Relaxed structures from a DFT study of these cases:
- an O vacancy with added H near the interface of amorphous SiO2 on amorphous InGaZnO4 (model 2)
- an O vacancy near the interface of amorphous SiO2 on amorphous InGaZnO4 (model 2)

They can include metastable forms and reference structures, such as a clean host or a free molecule. Learned potentials proposed many of the starting structures, and made any amorphous part.

A periodic cell (Ga20HIn20O149Si35Zn20, charge +1), relaxed in r2SCAN:
245
Lattice="11 0 0 0 11 0 0 0 26.7144" pbc="T T T"
In 0.02 8.955 0.044
O 7.045 1.413 0.127
Zn 9.072 1.088 0.241
In 8.474 5.807 0.156
O 3.515 9.018 0.151
O 7.327 3.903 0.478
Zn 10.76 3.469 0.584
O 6.693 6.881 0.672
O 6.774 9.455 0.914
Zn 5.927 0.178 0.981
O 9.775 10.46 1.005
Ga 2.562 10.454 1.142
O 9.739 7.682 1.219
Zn 2.633 7.532 1.262
Zn 2.387 2.446 1.709
O 3.915 6.209 1.681
O 4.27 10.977 1.819
O 9.617 2.35 1.864
O 1.476 9.116 1.912
O 1.05 3.964 2.01
O 1.658 0.765 2.222
O 9.061 5.256 2.177
In 8.484 9.107 2.2
Zn 10.598 0.575 2.464
In 7.878 3.366 2.519
Zn 10.627 6.493 2.451
In 5.718 6.576 2.506
O 3.605 3.261 2.878
O 1.443 6.758 2.99
In 2.786 5.137 3.109
O 6.636 1.848 3.313
O 7.449 7.575 3.331
O 6.656 4.877 3.443
Ga 4.593 10.17 3.464
O 8.931 10.633 3.552
In 10.93 3.389 3.659
Ga 1.655 8.489 3.741
O 3.565 8.686 3.845
Zn 4.813 2.24 3.93
O 6.355 10.043 3.903
Ga 8.346 5.925 4.013
O 0.127 1.455 4.29
Ga 7.392 0.547 4.418
Zn 1.913 0.72 4.36
O 9.097 3.95 4.445
O 4.444 6.121 4.401
O 10.008 6.685 4.438
O 3.86 0.51 4.521
O 0.885 9.844 4.843
O 1.484 4.484 4.968
Ga 5.743 4.923 5.127
Zn 6.999 8.497 5.149
Zn 10.091 10.831 5.153
O 4.542 3.49 5.519
Ga 3.833 7.559 5.481
O 7.085 6.409 5.57
O 1.877 7.575 5.587
O 8.677 1.11 5.705
In 0.281 6.065 5.925
Ga 2.769 3.583 6.047
O 6.213 0.858 6.16
O 2.329 1.79 6.242
O 5.182 8.79 6.152
O 6.937 4.034 6.348
O 8.442 9.348 6.291
In 8.973 3.077 6.394
In 4.433 10.859 6.484
Ga 1.141 9.147 6.648
O 0.012 0.042 7.094
O 9.41 5.217 7.109
O 4.075 6.571 7.089
Zn 6.046 2.538 7.179
Ga 7.581 5.609 7.201
O 2.713 9.936 7.237
Zn 7.757 0.236 7.331
Ga 0.974 1.615 7.445
O 10.816 3.006 7.449
O 2.67 4.215 7.774
Zn 5.433 7.724 7.827
H 10.383 10.894 7.808
Ga 8.635 8.516 7.89
O 0.912 6.128 8.004
O 7.973 2.147 8.128
O 7.29 7.276 8.174
Ga 2.829 6.051 8.338
Zn 10.786 4.613 8.542
O 4.842 0.147 8.559
O 5.223 2.955 8.843
Ga 0.525 8.018 8.845
Zn 3.201 2.864 8.983
O 7.136 4.939 9.037
O 9.701 7.409 9.005
O 8.113 9.995 8.96
O 1.746 1.535 9.133
In 3.423 9.695 9.188
O 2.362 7.756 9.386
O 5.016 8.338 9.635
Ga 8.464 6.082 9.737
Ga 8.506 2.72 9.778
O 4.04 5.7 9.798
Ga 5.493 4.504 9.916
O 9.929 1.525 10.091
O 9.464 4.441 10.139
Zn 9.559 10.617 10.217
In 5.114 1.282 10.306
O 0.096 9.371 10.374
Ga 0.64 2.055 10.521
In 6.817 8.958 10.579
O 3.891 2.98 10.863
O 1.063 3.846 10.859
Ga 3.966 7.203 11.034
O 3.373 10.817 10.964
O 7.269 2.179 11.077
O 8.008 7.151 11.158
O 5.927 10.714 11.437
Ga 2.738 4.11 11.672
O 5.97 4.887 11.672
O 8.511 9.83 11.722
In 1.522 10.173 11.705
Zn 10.553 4.722 11.877
O 0.856 1.158 12.1
O 10.958 6.556 12.141
O 5.482 7.957 12.145
O 2.862 8.424 12.052
O 3.1 5.856 12.257
In 9.7 8.17 12.251
In 7.441 0.51 12.615
Zn 6.878 3.477 12.583
In 6.821 6.437 12.848
In 4.376 9.799 12.8
Zn 1.593 7.157 12.945
O 2.591 3.55 13.419
O 0.429 9.042 13.358
O 8.107 4.769 13.488
O 6.168 2.044 13.595
O 10.401 3.64 13.591
O 9.015 0.853 13.816
O 2.491 10.563 13.753
In 0.975 2.217 13.861
O 8.382 7.538 13.869
O 5.671 10.656 14.203
In 3.496 5.185 14.286
O 5.373 6.181 14.463
Si 1.211 9.937 14.504
Si 9.192 4.185 14.571
Si 5.615 1.154 14.842
O 0.202 0.15 14.937
O 2.166 6.663 14.965
Si 9.555 0.091 15.103
O 8.993 9.596 15.241
O 4.132 1.623 15.282
O 8.377 3.093 15.431
Si 8.275 8.168 15.362
O 4.109 8.258 15.583
O 1.623 2.58 15.72
O 9.827 5.168 15.712
Si 5.379 7.252 15.715
O 6.689 8.162 15.728
O 1.566 9.08 15.811
Si 2.58 7.846 16.023
O 6.613 1.293 16.12
Si 3.137 2.523 16.171
O 3.864 4.087 16.181
O 9.215 0.848 16.48
Si 8.04 1.953 16.522
O 8.978 7.398 16.579
O 5.152 6.289 17
Si 9.411 5.933 17.095
Si 4.681 4.81 17.457
O 2.598 7.511 17.589
O 3.142 2.043 17.691
O 5.94 3.918 17.848
O 8.194 5.19 17.86
O 8.071 2.545 18.017
O 10.581 6.136 18.184
O 0.748 0.836 18.412
Si 7.421 3.93 18.518
O 3.673 4.873 18.688
Si 2.012 1.82 18.819
Si 2.597 7.941 19.16
O 9.869 9.81 19.243
O 1.4 3.229 19.31
O 2.999 9.486 19.392
Si 10.863 0.081 19.562
Si 10.879 6.565 19.731
O 1.145 7.56 19.73
O 2.903 1.102 19.968
O 3.656 7.087 20.013
O 7.386 3.969 20.124
Si 3.817 5.5 20.187
O 9.944 1.164 20.364
O 9.707 7.453 20.425
Si 2.576 10.611 20.496
O 0.154 5.192 20.561
Si 9.302 9.015 20.591
O 0.978 10.514 20.605
Si 1.28 4.028 20.714
O 5.277 5.308 20.777
O 7.711 9.068 20.953
O 2.681 4.776 21.068
Si 6.503 4.48 21.393
Si 9.404 0.605 21.798
O 1.016 2.893 21.836
O 9.841 9.996 21.823
O 7.78 0.554 21.887
O 3.219 10.453 21.939
O 5.865 3.24 22.212
Si 7.255 10.024 22.217
O 7.354 5.457 22.321
O 5.668 9.858 22.336
O 10.055 1.516 22.957
Si 4.402 10.59 23.009
Si 0.481 2.25 23.212
O 4.873 1.091 23.362
O 9.653 4.982 23.427
O 8.834 7.407 23.376
Si 5.322 2.615 23.583
Si 8.297 5.88 23.562
O 7.881 9.755 23.696
O 1.398 1.181 24.045
O 3.977 3.35 24.18
O 0.482 3.442 24.288
O 0.982 5.968 24.287
Si 8.891 8.681 24.377
O 3.851 9.907 24.36
Si 10.807 4.874 24.526
O 6.498 2.791 24.704
O 3.246 7.32 24.81
O 10.339 9.168 24.832
O 7.628 5.656 24.984
Si 2.095 6.34 25.399
O 5.584 8.362 25.42
Si 3.993 8.656 25.366
Si 1.239 1.218 25.671
Si 3.504 3.489 25.719
O 8.167 8.246 25.79
O 2.786 4.923 25.934
O 10.279 4.897 26.081
O 10.817 1.775 26.228
O 2.425 2.312 26.261
Si 6.431 2.879 26.324
O 1.548 10.763 26.305
Si 6.732 8.251 26.516
O 4.823 3.138 26.645
O 1.325 7.128 26.589

A periodic cell (Ga20HIn20O149Si35Zn20, charge +1), relaxed in r2SCAN:
245
Lattice="11 0 0 0 11 0 0 0 26.7144" pbc="T T T"
In 0.006 9.017 -0.001
O 7.036 1.473 0.123
In 8.457 5.855 0.122
O 3.557 9.044 0.101
Zn 9.055 1.168 0.234
Zn 10.758 3.531 0.548
O 7.296 3.969 0.473
O 6.674 6.926 0.657
Zn 5.915 0.209 0.927
O 6.783 9.508 0.856
O 9.765 10.534 0.974
Ga 2.575 10.502 1.052
Zn 2.664 7.546 1.155
O 9.735 7.779 1.198
Zn 2.381 2.522 1.654
O 3.901 6.232 1.669
O 4.25 0.053 1.752
O 9.603 2.444 1.835
O 1.5 9.13 1.762
O 1.051 4.046 1.963
O 1.642 0.824 2.114
O 9.045 5.351 2.138
In 8.484 9.209 2.191
Zn 10.593 0.662 2.433
Zn 10.613 6.592 2.416
In 7.87 3.481 2.523
In 5.694 6.655 2.503
O 3.58 3.293 2.871
O 1.425 6.803 3.039
In 2.795 5.179 3.123
O 6.641 1.969 3.308
O 7.413 7.685 3.3
Ga 4.589 10.28 3.413
O 6.639 4.987 3.484
O 8.967 10.752 3.539
In 10.904 3.52 3.612
Ga 1.712 8.586 3.57
O 3.609 8.75 3.737
O 6.361 10.191 3.794
Zn 4.849 2.378 3.947
Ga 8.32 6.041 4.014
Zn 1.951 0.891 4.185
O 0.16 1.604 4.236
Ga 7.406 0.652 4.385
O 9.085 4.093 4.412
O 4.426 6.23 4.404
O 9.972 6.861 4.369
O 3.865 0.616 4.476
O 0.997 10.055 4.495
O 1.522 4.521 4.942
Zn 10.094 0.08 5.149
Zn 6.91 8.636 5.071
Ga 5.733 5.064 5.202
O 4.524 3.596 5.53
Ga 3.81 7.688 5.465
O 8.651 1.342 5.631
O 7.104 6.56 5.58
O 1.827 7.874 5.553
In 0.338 6.234 5.75
Ga 2.735 3.577 6.093
O 5.119 8.957 6.076
O 6.168 1.016 6.202
O 8.161 9.687 6.177
O 2.317 1.764 6.297
Ga 1.283 9.566 6.279
In 8.962 3.245 6.405
O 6.933 4.223 6.443
In 4.373 0.054 6.472
O 0.052 10.815 6.918
O 9.494 5.303 6.956
O 4.126 6.664 7.046
Zn 6.082 2.683 7.244
Ga 7.718 5.84 7.235
Zn 7.799 0.38 7.271
O 2.771 9.877 7.268
Ga 0.848 1.442 7.42
O 10.798 2.949 7.496
O 1.185 6.113 7.613
Ga 8.725 8.763 7.641
Zn 5.507 7.866 7.721
H 10.195 8.235 7.651
O 2.812 4.075 7.873
O 7.41 7.525 8.123
O 8.016 2.178 8.165
Zn 10.995 4.725 8.253
Ga 2.94 5.955 8.271
O 4.484 0.614 8.577
Zn 3.311 2.489 8.853
O 5.405 3.054 8.995
O 7.311 5.118 8.998
O 8.121 9.995 8.966
O 1.674 1.283 9.088
In 3.396 9.918 9.217
O 10.306 6.114 9.514
O 4.936 8.521 9.464
O 4.248 5.746 9.719
O 2.305 7.357 9.714
Ga 5.703 4.646 9.84
Ga 8.596 2.437 9.872
O 10.012 1.276 10.091
Ga 8.636 5.665 10.121
Ga 0.554 7.227 10.222
Zn 9.566 10.418 10.206
In 5.321 1.387 10.398
In 6.827 8.837 10.427
Ga 0.702 1.9 10.519
O 10.976 9.002 10.695
O 3.667 2.599 10.826
O 9.091 3.993 10.819
O 1.049 3.697 10.904
Ga 3.852 7.112 11.004
O 7.31 1.895 11.127
O 3.23 10.66 11.091
O 8.121 7.059 11.212
O 5.862 10.59 11.366
Ga 2.774 3.916 11.642
O 6.103 4.737 11.647
O 8.448 9.709 11.742
In 1.45 10.04 11.884
Zn 10.619 4.55 11.96
O 5.477 7.827 11.969
O 0.116 6.53 12.052
O 0.797 1.036 12.153
O 3.115 5.688 12.209
O 2.847 8.289 12.226
In 9.645 8.127 12.433
Zn 7.146 3.356 12.524
In 7.378 0.303 12.666
In 4.375 9.705 12.745
In 6.803 6.344 12.82
Zn 1.642 7.066 13.167
O 2.636 3.423 13.421
O 0.391 8.896 13.537
O 6.182 2.019 13.566
O 8.121 4.7 13.602
O 10.463 3.595 13.71
O 8.957 0.733 13.868
In 1.007 2.113 13.888
O 2.442 10.462 13.866
O 8.357 7.402 13.951
O 5.671 10.617 14.146
In 3.539 5.067 14.249
O 5.348 6.176 14.421
Si 1.18 9.846 14.647
Si 9.227 4.126 14.659
Si 5.616 1.129 14.798
O 0.165 0.064 15.032
O 2.195 6.54 15.041
Si 9.516 10.994 15.157
O 4.126 1.552 15.256
O 9.002 9.474 15.257
Si 8.234 8.082 15.425
O 8.464 3.011 15.532
O 4.081 8.204 15.613
O 1.639 2.523 15.741
Si 5.359 7.21 15.704
O 6.643 8.156 15.721
O 9.853 5.154 15.765
O 1.534 8.963 15.936
O 6.591 1.252 16.096
Si 2.583 7.749 16.096
Si 3.161 2.463 16.166
O 3.911 4.017 16.168
O 9.146 0.703 16.549
Si 8.021 1.858 16.566
O 8.87 7.318 16.675
O 5.193 6.217 16.969
Si 9.414 5.877 17.156
Si 4.703 4.754 17.455
O 3.174 1.999 17.691
O 2.644 7.418 17.655
O 5.951 3.873 17.895
O 8.255 5.063 17.922
O 8.019 2.417 18.073
O 10.601 6.148 18.207
O 0.754 0.811 18.384
Si 7.433 3.832 18.565
O 3.668 4.863 18.659
Si 2.015 1.797 18.797
Si 2.62 7.909 19.21
O 9.865 9.788 19.226
O 1.402 3.214 19.27
O 3.03 9.456 19.411
Si 10.864 0.057 19.534
Si 10.895 6.564 19.757
O 1.157 7.564 19.768
O 2.892 1.087 19.958
O 3.664 7.049 20.07
O 7.428 3.89 20.167
Si 3.833 5.456 20.172
O 9.953 1.152 20.33
O 9.714 7.444 20.443
Si 2.573 10.597 20.488
O 0.18 5.18 20.562
Si 9.3 9.007 20.584
O 0.976 10.48 20.572
Si 1.293 4.001 20.684
O 5.309 5.253 20.704
O 7.707 9.062 20.932
O 2.708 4.714 21.049
Si 6.519 4.458 21.389
O 7.772 0.558 21.836
Si 9.396 0.61 21.764
O 1.008 2.863 21.791
O 9.834 10.001 21.807
O 3.198 10.473 21.94
O 5.867 3.238 22.213
Si 7.242 10.034 22.181
O 7.332 5.483 22.296
O 5.654 9.882 22.28
O 10.03 1.531 22.924
Si 4.402 10.611 22.984
Si 0.457 2.264 23.177
O 8.819 7.435 23.342
O 4.883 1.101 23.362
O 9.635 5.014 23.382
Si 8.28 5.909 23.533
Si 5.32 2.628 23.584
O 7.854 9.774 23.667
O 1.378 1.207 24.011
O 3.968 3.367 24.151
O 0.46 3.472 24.232
O 0.975 5.993 24.224
Si 8.878 8.708 24.344
O 3.864 9.923 24.331
Si 10.792 4.907 24.476
O 6.487 2.828 24.704
O 3.25 7.338 24.762
O 10.323 9.21 24.786
O 7.612 5.681 24.953
Si 2.082 6.368 25.34
Si 4.016 8.664 25.317
O 5.605 8.365 25.364
Si 1.223 1.259 25.636
Si 3.492 3.524 25.686
O 8.173 8.253 25.76
O 2.771 4.956 25.887
O 10.267 4.943 26.03
O 10.811 1.825 26.202
O 2.413 2.349 26.22
O 1.544 10.793 26.235
Si 6.414 2.932 26.324
O 1.316 7.157 26.528
Si 6.734 8.282 26.485
O 4.802 3.185 26.628

A periodic cell (Ga20HIn20O149Si35Zn20, charge +3), relaxed in r2SCAN:
245
Lattice="11 0 0 0 11 0 0 0 26.7144" pbc="T T T"
O 1.286 6.986 0.03
In 10.979 9.105 0.013
Zn 8.999 1.154 0.206
O 6.989 1.396 0.224
O 3.542 9.09 0.169
Zn 10.758 3.454 0.51
O 7.243 3.889 0.557
O 6.726 6.847 0.68
O 6.798 9.415 0.887
Zn 5.875 0.074 0.958
O 9.747 10.573 0.976
Ga 2.549 10.535 1.121
Zn 2.73 7.631 1.239
O 9.852 7.854 1.287
Zn 2.434 2.548 1.638
Zn 10.996 6.336 1.639
O 3.976 6.274 1.681
O 4.232 0.04 1.843
O 9.632 2.441 1.831
O 1.452 9.183 1.839
O 1.066 4.111 1.894
O 9.182 5.346 1.999
O 1.641 0.877 2.17
In 8.524 9.203 2.187
Zn 10.574 0.703 2.411
In 5.789 6.634 2.526
In 7.951 3.46 2.596
O 1.391 6.764 2.962
O 3.461 3.28 3.056
In 2.836 5.247 3.11
O 7.506 7.668 3.368
O 8.851 10.848 3.441
O 6.676 2.059 3.475
Ga 4.535 10.233 3.503
In 0.078 3.455 3.599
O 6.88 5.113 3.586
Ga 1.505 8.512 3.605
Ga 8.678 6.106 3.68
O 3.419 8.771 3.795
O 6.325 10.178 3.837
Zn 4.852 2.375 3.993
Zn 1.953 0.887 4.25
O 0.15 1.531 4.285
O 9.289 4.09 4.367
O 4.502 6.228 4.364
O 3.865 0.612 4.543
Ga 7.371 0.651 4.478
O 9.946 6.945 4.664
O 0.797 9.942 4.754
O 1.559 4.592 4.999
Zn 9.988 10.81 5.015
Zn 6.951 8.639 5.073
Ga 5.865 5.167 5.243
Ga 3.784 7.653 5.392
O 4.69 3.667 5.599
O 1.795 7.642 5.569
O 8.773 1.197 5.743
O 8.488 9.518 5.947
Ga 2.897 3.72 6.018
In 0.256 6.075 5.951
O 5.031 8.982 5.991
O 6.672 6.772 6.121
O 6.252 1.001 6.231
O 2.397 1.904 6.177
In 9.062 3.202 6.327
O 7.143 4.255 6.325
Ga 1.359 9.247 6.38
In 4.429 0.032 6.528
O 3.946 6.636 6.999
O 9.612 5.221 7.102
Zn 6.143 2.799 7.205
Ga 7.831 5.823 7.248
O 2.654 10.063 7.303
Zn 7.837 0.529 7.415
Ga 1.204 1.986 7.506
O 10.8 3.027 7.535
Zn 5.545 7.68 7.505
Ga 8.954 8.927 7.567
O 10.936 9.1 7.628
O 2.666 4.109 7.822
O 8.011 2.385 8.125
O 0.992 6.248 8.142
Ga 2.907 5.975 8.335
O 8.45 7.362 8.268
H 0.171 9.643 8.463
O 4.482 0.663 8.582
Zn 10.863 4.642 8.704
O 8.322 10.196 8.764
Zn 3.432 2.619 8.906
O 5.388 3.166 8.937
O 7.126 5.41 8.981
O 5.425 8.745 9.02
O 1.729 1.446 9.126
In 3.589 9.782 9.209
Ga 0.711 7.747 9.458
O 2.576 7.805 9.556
Ga 8.579 2.72 9.826
O 4.087 5.77 9.786
Ga 8.659 6.212 9.838
Ga 5.643 4.742 9.874
O 0.386 9.608 10.014
O 9.959 1.524 10.093
O 9.417 4.425 10.166
Zn 9.64 10.625 10.206
O 10.318 7.035 10.327
In 5.333 1.438 10.429
Ga 0.663 2.029 10.529
In 6.866 8.931 10.467
O 3.716 2.698 10.846
O 1.015 3.852 10.796
O 7.333 2.151 11.096
O 3.412 10.601 11.077
Ga 3.671 7.087 11.165
O 7.837 7.139 11.195
O 5.996 10.674 11.316
O 8.597 9.727 11.593
Ga 2.71 3.933 11.671
O 5.929 4.78 11.685
In 1.5 10.149 11.745
O 5.27 7.918 11.864
Zn 10.554 4.694 11.952
O 0.864 1.134 12.096
O 2.983 5.691 12.254
In 9.597 7.952 12.348
O 2.639 8.266 12.269
In 7.447 0.355 12.609
Zn 6.929 3.421 12.65
In 6.656 6.402 12.815
In 4.284 9.672 12.83
O 10.753 6.319 12.895
Zn 1.448 7.034 13.226
O 0.247 9.12 13.262
O 2.536 3.42 13.419
O 6.098 1.934 13.493
O 8.065 4.768 13.504
O 10.308 3.494 13.598
O 8.975 0.746 13.812
O 2.405 10.491 13.799
In 0.893 2.121 13.918
O 8.102 7.59 13.856
O 5.646 10.557 14.121
In 3.421 5.051 14.312
O 5.229 6.232 14.398
Si 1.086 9.867 14.484
Si 9.147 4.136 14.578
Si 5.561 1.064 14.771
O 0.135 0.095 14.99
Si 9.487 0.013 15.133
O 2.135 6.496 15.092
O 4.081 1.513 15.232
O 8.914 9.525 15.292
O 8.27 3.053 15.403
Si 8.114 8.137 15.389
O 3.971 8.261 15.562
O 1.596 2.505 15.747
O 9.814 5.067 15.737
Si 5.242 7.254 15.703
O 1.366 8.893 15.724
O 6.541 8.174 15.8
O 6.559 1.207 16.041
Si 2.478 7.775 16.058
Si 3.116 2.408 16.166
O 3.853 3.97 16.163
O 9.148 0.813 16.477
Si 7.958 1.9 16.491
O 8.833 7.28 16.523
O 5.011 6.237 16.936
Si 9.376 5.872 17.088
Si 4.619 4.752 17.438
O 2.531 7.549 17.632
O 3.137 1.932 17.686
O 5.909 3.92 17.831
O 8.213 5.103 17.903
O 7.969 2.459 17.994
O 10.55 6.192 18.146
O 0.719 0.777 18.418
Si 7.383 3.864 18.51
O 3.61 4.818 18.664
Si 1.986 1.765 18.808
Si 2.561 7.922 19.215
O 1.367 3.187 19.258
O 9.839 9.775 19.258
O 2.97 9.457 19.48
Si 10.825 0.049 19.576
Si 10.833 6.549 19.714
O 1.117 7.518 19.791
O 2.858 1.086 19.994
O 3.643 7.036 20.004
O 7.339 3.87 20.113
Si 3.762 5.444 20.164
O 9.892 1.131 20.368
O 9.661 7.421 20.432
O 0.075 5.14 20.498
Si 2.526 10.605 20.544
Si 9.26 8.983 20.598
O 0.929 10.507 20.647
Si 1.216 3.994 20.651
O 5.207 5.199 20.769
O 2.602 4.75 21.038
O 7.668 9.038 20.959
Si 6.484 4.442 21.361
Si 9.359 0.578 21.804
O 0.948 2.869 21.788
O 9.784 9.964 21.845
O 7.737 0.526 21.922
O 3.159 10.487 22
O 7.362 5.493 22.186
Si 7.211 9.993 22.216
O 5.935 3.235 22.286
O 5.621 9.841 22.324
O 10.014 1.496 22.965
Si 4.383 10.593 23.015
Si 0.439 2.243 23.169
O 4.883 1.077 23.403
O 9.627 4.959 23.385
O 8.86 7.379 23.354
Si 8.27 5.866 23.456
Si 5.345 2.595 23.617
O 7.807 9.69 23.712
O 1.373 1.187 24.012
O 3.992 3.344 24.192
O 0.474 3.448 24.252
O 0.946 5.991 24.336
Si 8.877 8.653 24.346
O 3.862 9.902 24.383
Si 10.782 4.872 24.475
O 6.472 2.752 24.796
O 7.518 5.594 24.839
O 10.308 9.194 24.807
O 3.162 7.344 24.925
O 5.567 8.295 25.445
Si 3.993 8.664 25.383
Si 2.054 6.3 25.466
Si 1.199 1.226 25.625
Si 3.483 3.467 25.706
O 8.187 8.141 25.769
O 2.77 4.893 25.953
O 10.232 4.902 26.041
O 10.776 1.78 26.184
O 2.386 2.306 26.246
O 1.517 10.778 26.282
Si 6.36 2.838 26.403
Si 6.755 8.207 26.497
O 4.751 3.108 26.71
In 8.338 5.674 26.699

A periodic cell (Ga20HIn20O149Si35Zn20, charge +3), relaxed in r2SCAN:
245
Lattice="11 0 0 0 11 0 0 0 26.7144" pbc="T T T"
O 4.79 3.075 0.038
In 8.39 5.678 0.042
O 1.291 6.978 0.037
O 7.017 1.335 0.147
O 3.527 9.04 0.19
O 7.338 3.829 0.574
Zn 10.84 3.408 0.737
O 6.763 6.856 0.709
O 9.632 10.479 0.795
O 6.758 9.422 0.855
Zn 5.847 0.089 0.998
Ga 2.516 10.461 1.129
O 9.798 7.756 1.177
Zn 2.755 7.552 1.286
O 4.008 6.174 1.671
O 4.125 0.188 1.785
Zn 10.973 6.354 1.764
O 1.354 9.166 1.802
Zn 2.632 2.402 1.894
Zn 10.525 0.578 2.133
O 1.207 3.927 2.103
O 9.188 5.347 2.054
In 8.53 9.139 2.11
O 9.851 2.437 2.224
O 1.494 0.849 2.285
In 5.788 6.64 2.535
In 8.048 3.532 2.671
O 1.481 6.744 2.886
In 2.88 5.167 3.144
O 3.718 3.281 3.164
O 6.671 2.123 3.29
O 7.501 7.756 3.376
O 9.081 10.746 3.434
Ga 4.498 10.379 3.476
Ga 1.527 8.501 3.592
O 3.48 8.841 3.576
O 6.333 10.355 3.605
O 6.93 5.199 3.679
Ga 8.682 6.152 3.74
In 0.158 3.295 3.836
Ga 7.546 0.719 4.081
Zn 1.817 0.575 4.218
O 4.559 6.385 4.345
Zn 4.969 2.441 4.361
O 9.377 4.162 4.44
O 3.702 0.669 4.548
O 10.01 7.067 4.548
O 0.815 9.911 4.649
O 1.572 4.612 5.008
Zn 6.864 8.814 4.955
Zn 10.077 0.054 5.153
O 0.504 1.632 5.247
Ga 5.859 5.396 5.343
Ga 3.772 7.822 5.303
O 8.62 1.447 5.449
O 1.882 7.724 5.393
O 4.989 9.194 5.832
O 4.587 4.042 5.859
In 0.33 6.218 5.879
O 5.828 1.489 6.078
O 6.778 6.986 6.104
O 7.755 9.982 6.219
Ga 2.791 4.037 6.329
In 9.035 3.326 6.408
O 7.161 4.456 6.402
In 4.268 0.165 6.513
Ga 1.071 9.247 6.481
O 2.655 2.286 6.929
O 4.102 6.876 6.946
Zn 7.45 0.751 6.997
O 9.731 5.315 7.029
O 10.541 10.367 6.985
Ga 0.861 1.639 7.201
Zn 5.968 3.097 7.23
Ga 8.006 6.05 7.171
O 2.581 10.026 7.229
Zn 5.679 8.007 7.374
O 0.415 7.797 7.508
Ga 8.936 9.526 7.529
O 10.73 2.975 7.665
O 2.016 5.071 7.742
H 9.849 7.488 7.676
O 8.891 7.692 7.837
O 7.926 2.309 8.069
Ga 3.157 6.39 8.384
O 4.51 0.563 8.598
Zn 0.247 4.538 8.682
Zn 3.131 2.049 8.824
O 1.389 1.084 8.943
O 7.301 5.713 8.912
O 5.456 3.278 9.04
O 5.35 8.674 9.068
In 3.516 9.696 9.119
O 8.106 10.1 9.058
Ga 0.542 7.719 9.374
O 2.412 7.726 9.48
O 10.62 6.151 9.608
Ga 8.499 2.507 9.807
Ga 5.837 4.879 9.808
O 4.314 5.948 9.765
Ga 8.814 5.865 10
O 9.839 1.336 10.165
Zn 9.521 10.484 10.334
In 5.352 1.477 10.358
Ga 0.57 1.832 10.42
O 9.11 4.121 10.535
In 6.871 8.935 10.468
O 10.957 9.058 10.525
O 3.531 2.499 10.648
O 0.95 3.665 10.706
O 3.251 10.465 10.98
O 7.265 2.003 11.129
O 8.136 7.122 11.15
Ga 3.882 6.978 11.304
O 5.845 10.659 11.357
Ga 2.656 3.789 11.558
O 6.11 4.82 11.616
O 8.451 9.706 11.816
In 1.447 9.982 11.777
O 5.465 7.867 11.92
O 0.818 0.991 12.04
Zn 10.518 4.527 11.958
O 3.068 5.526 12.17
O 2.806 8.158 12.293
O 10.867 6.35 12.447
In 9.658 8.047 12.414
Zn 7.015 3.382 12.589
In 7.348 0.327 12.687
In 4.328 9.716 12.744
In 6.84 6.364 12.825
Zn 1.476 6.983 13.189
O 2.567 3.302 13.323
O 0.371 8.945 13.406
O 6.093 2.003 13.568
O 8.114 4.675 13.559
O 10.389 3.468 13.663
O 2.434 10.459 13.785
O 8.945 0.71 13.86
In 0.934 2.008 13.854
O 8.296 7.42 13.93
O 5.652 10.586 14.127
In 3.446 4.952 14.242
O 5.271 6.14 14.335
Si 9.199 4.067 14.637
Si 1.171 9.824 14.56
Si 5.57 1.083 14.812
O 0.155 0.035 14.98
O 2.168 6.455 15.036
Si 9.5 10.955 15.146
O 4.077 1.472 15.277
O 8.979 9.441 15.28
Si 8.189 8.052 15.426
O 8.372 2.981 15.491
Si 5.3 7.153 15.645
O 4.035 8.165 15.559
O 1.601 2.487 15.685
O 6.592 8.092 15.706
O 9.829 5.07 15.76
O 1.491 8.895 15.82
O 6.573 1.185 16.081
O 3.857 3.941 16.149
Si 2.547 7.698 16.058
Si 3.099 2.391 16.168
O 9.153 0.697 16.523
Si 7.995 1.819 16.545
O 8.834 7.247 16.643
O 5.113 6.151 16.899
Si 9.383 5.813 17.145
Si 4.661 4.693 17.426
O 2.596 7.43 17.63
O 3.099 1.946 17.694
O 5.925 3.824 17.839
O 8.227 5.011 17.935
O 7.993 2.367 18.053
O 10.565 6.099 18.201
O 0.714 0.753 18.42
Si 7.39 3.774 18.545
O 3.657 4.79 18.658
Si 1.973 1.74 18.829
Si 2.591 7.864 19.203
O 1.352 3.148 19.312
O 9.833 9.748 19.261
O 2.997 9.406 19.46
Si 10.835 0.009 19.577
Si 10.86 6.509 19.752
O 1.135 7.491 19.769
O 2.865 1.037 19.984
O 3.654 6.991 20.028
O 7.335 3.787 20.149
Si 3.801 5.4 20.166
O 9.929 1.102 20.388
O 9.685 7.393 20.451
Si 2.545 10.55 20.529
O 0.123 5.127 20.578
Si 9.268 8.951 20.602
O 0.947 10.441 20.625
Si 1.247 3.96 20.707
O 5.253 5.184 20.769
O 2.659 4.685 21.049
O 7.674 9.009 20.957
Si 6.481 4.373 21.393
Si 9.374 0.543 21.81
O 9.797 9.931 21.847
O 7.749 0.503 21.906
O 0.979 2.844 21.857
O 3.169 10.454 21.993
Si 7.211 9.974 22.204
O 5.857 3.186 22.298
O 7.377 5.377 22.256
O 5.624 9.822 22.33
O 10.019 1.45 22.99
Si 4.377 10.554 23.032
Si 0.446 2.195 23.217
O 8.827 7.329 23.35
O 4.88 1.029 23.458
O 9.62 4.899 23.507
Si 8.266 5.81 23.519
Si 5.314 2.561 23.658
O 7.823 9.681 23.695
O 1.351 1.135 24.085
O 3.962 3.282 24.262
O 0.462 3.367 24.331
Si 8.869 8.616 24.325
O 0.936 5.91 24.395
O 3.842 9.844 24.385
Si 10.782 4.79 24.588
O 6.473 2.766 24.801
O 10.315 9.141 24.764
O 7.524 5.595 24.916
O 3.151 7.293 24.928
O 5.543 8.231 25.445
Si 3.974 8.612 25.396
Si 2.059 6.249 25.501
Si 1.189 1.233 25.698
Si 3.485 3.421 25.79
O 8.166 8.162 25.75
O 2.774 4.854 26.014
O 10.272 4.796 26.165
O 10.743 1.755 26.298
O 2.383 2.268 26.338
O 1.478 10.768 26.334
Si 6.4 2.826 26.42
Zn 8.93 0.962 26.549
Si 6.74 8.192 26.488
In 0.014 8.978 26.668
